Relaxed surfaces of Sr2ErNbO6 (C2/m)

Miller indices refer to the conventional cell with roughly a = 10.1 Å, b = 5.9 Å, c = 5.9 Å, beta = 125.0°. A slab's termination, or an adsorbate's site, needn't be the most stable one. Unless it was free, the lattice is the bulk crystal's, which may come from another functional.

A (11-1) slab (3 Er, 3 Nb, 18 O and 6 Sr atoms), relaxed in r2SCAN with the first 10 atoms held:
30
Lattice="5.7927 0 0 -0.0488 5.835 0 0 0 26.1777" pbc="T T F"
O 4.647 4.246 11.828
Nb 0.005 0.037 12.181
O 4.139 1.145 12.164
Er 2.877 2.955 12.181
O 1.616 4.764 12.198
O 1.108 1.663 12.534
O 5.491 5.601 14.141
Sr 2.93 0.012 14.196
Sr 5.751 3.017 14.294
O 3.141 3.263 14.35
O 1.558 1.645 7.576
Er 0.04 0.052 8.062
O 4.281 1.583 8.306
Nb 2.817 2.881 8.256
O 4.236 4.315 8.343
O 1.519 4.356 8.339
Sr 5.759 2.932 9.985
O 2.516 2.574 10.078
Sr 2.9 5.823 10.069
O 0.243 0.319 10.179
O 1.819 1.335 16.032
O 4.577 1.917 16.315
Nb 2.899 3.017 16.341
O 1.199 4.067 16.31
Er 5.786 0.063 16.353
O 3.936 4.675 16.636
Sr 2.738 0.264 18.207
Sr 0.089 2.855 18.205
O 2.704 2.739 18.275
O 0.326 0.409 18.466

A (100) slab (3 Er, 3 Nb, 18 O and 6 Sr atoms), relaxed in r2SCAN with the first 10 atoms held:
30
Lattice="5.8225 0 0 0 5.854 0 0 0 26.1425" pbc="T T F"
O 1.394 4.438 11.794
O 4.429 4.438 11.794
Er 2.911 2.885 12.182
Nb 0 5.812 12.182
O 1.394 1.331 12.571
O 4.429 1.331 12.571
O 0 5.291 14.11
Sr 2.911 0.006 14.217
Sr 0 2.794 14.242
O 2.911 3.363 14.349
O 1.511 1.629 7.818
O 4.312 1.629 7.818
Er 0 0.039 8.084
Nb 2.911 2.825 8.254
O 1.548 4.335 8.43
O 4.275 4.335 8.43
Sr 0 2.997 9.97
O 2.911 2.4 10.071
Sr 2.911 5.723 10.055
O 0 0.45 10.191
O 1.523 1.47 15.966
O 4.299 1.47 15.966
Nb 2.911 2.884 16.316
Er 0 5.762 16.325
O 1.518 4.235 16.652
O 4.304 4.235 16.652
Sr 2.911 0.041 18.109
Sr 0 2.715 18.128
O 2.911 2.435 18.221
O 0 0.38 18.42
